Relaxed surfaces of NiPd3Si4Li8 (P-43m)

Miller indices refer to the conventional cell with roughly a = 5.8 Å. A slab's termination, or an adsorbate's site, needn't be the most stable one. Unless it was free, the lattice is the bulk crystal's, which may come from another functional.

A (111) slab (32 Li, 4 Ni, 12 Pd and 16 Si atoms), relaxed in r2SCAN with the first 24 atoms held:
64
Lattice="8.2691 0 0 4.1346 7.1613 0 0 0 26.9938" pbc="T T F"
Si 4.135 2.387 11.257
Si 8.269 2.29 11.394
Si 6.118 6.016 11.394
Si 10.421 6.016 11.394
Ni 0 0 12.204
Pd 4.135 0 12.204
Pd 2.067 3.581 12.204
Pd 6.202 3.581 12.204
Li 2.023 1.168 13.03
Li 6.246 1.168 13.03
Li 4.135 4.825 13.03
Li 8.269 4.774 13.102
Li 4.135 2.387 13.892
Li 8.269 2.387 13.892
Li 6.202 5.968 13.892
Li 10.336 5.968 13.892
Si 0 0 14.632
Si 6.286 3.629 14.77
Si 10.252 3.629 14.77
Si 8.269 7.064 14.77
Pd 2.067 1.194 15.58
Pd 6.202 1.194 15.58
Pd 4.135 4.774 15.58
Ni 8.269 4.774 15.58
Li 0 0 7.048
Li 6.208 3.584 6.975
Li 10.331 3.584 6.975
Li 8.269 7.155 6.975
Si 2.165 1.25 8.146
Si 6.104 1.25 8.146
Si 4.135 4.661 8.146
Si 8.269 4.774 8.142
Ni 4.135 2.387 8.638
Pd 8.269 2.373 8.59
Pd 6.189 5.975 8.59
Pd 10.349 5.975 8.59
Li 4.135 0.028 9.633
Li 2.091 3.567 9.633
Li 6.178 3.567 9.633
Li 0 0 9.716
Li 2.065 1.192 10.581
Li 6.205 1.192 10.581
Li 4.135 4.777 10.581
Li 8.269 4.774 10.641
Li 8.269 2.46 16.34
Li 6.265 5.931 16.34
Li 10.273 5.931 16.34
Li 4.135 2.387 16.401
Li 0 0 17.31
Li 4.135 0.044 17.338
Li 2.106 3.559 17.338
Li 6.164 3.559 17.338
Si 8.269 4.774 18.117
Si 2.163 1.249 18.471
Si 6.106 1.249 18.471
Si 4.135 4.663 18.471
Ni 4.135 2.387 18.734
Pd 8.269 2.379 18.75
Pd 6.194 5.972 18.75
Pd 10.344 5.972 18.75
Li 0 0 20
Li 4.135 0.035 19.966
Li 2.098 3.563 19.966
Li 6.171 3.563 19.966

A (110) slab (24 Li, 3 Ni, 9 Pd and 12 Si atoms), relaxed in r2SCAN with the first 16 atoms held:
48
Lattice="5.8472 0 0 0 8.2691 0 0 0 24.7007" pbc="T T F"
Si 1.402 4.135 11.275
Li 4.417 4.135 11.315
Si 1.402 0 11.443
Li 4.417 0 11.403
Li 0 2.067 11.359
Pd 2.924 2.067 11.359
Li 0 6.202 11.359
Pd 2.924 6.202 11.359
Ni 0 0 13.426
Li 2.924 0 13.426
Li 1.43 2.023 13.426
Si 4.445 1.983 13.426
Pd 0 4.135 13.426
Li 2.924 4.135 13.426
Li 1.43 6.246 13.426
Si 4.445 6.286 13.426
Li 4.276 0 7.023
Li 0.111 2.057 7.015
Li 0.111 6.212 7.015
Li 4.285 4.135 7.099
Si 1.587 0 7.299
Pd 2.789 2.074 7.462
Si 1.501 4.135 7.451
Pd 2.789 6.195 7.462
Pd 0.001 0 9.193
Si 4.5 2.145 9.197
Ni 5.829 4.135 9.204
Si 4.5 6.124 9.197
Li 3.005 0 9.387
Li 1.373 2.114 9.389
Li 3.005 4.135 9.376
Li 1.373 6.155 9.389
Li 4.373 0 15.336
Li 0.061 2.084 15.437
Li 4.322 4.135 15.412
Li 0.061 6.185 15.437
Si 1.427 0 15.46
Pd 2.898 2.055 15.629
Pd 2.898 6.214 15.629
Si 1.455 4.135 15.677
Pd 5.701 0 17.326
Ni 5.663 4.135 17.282
Si 4.557 2.152 17.484
Si 4.557 6.117 17.484
Li 3.04 0 17.642
Li 1.309 2.121 17.774
Li 3.052 4.135 17.779
Li 1.309 6.148 17.774
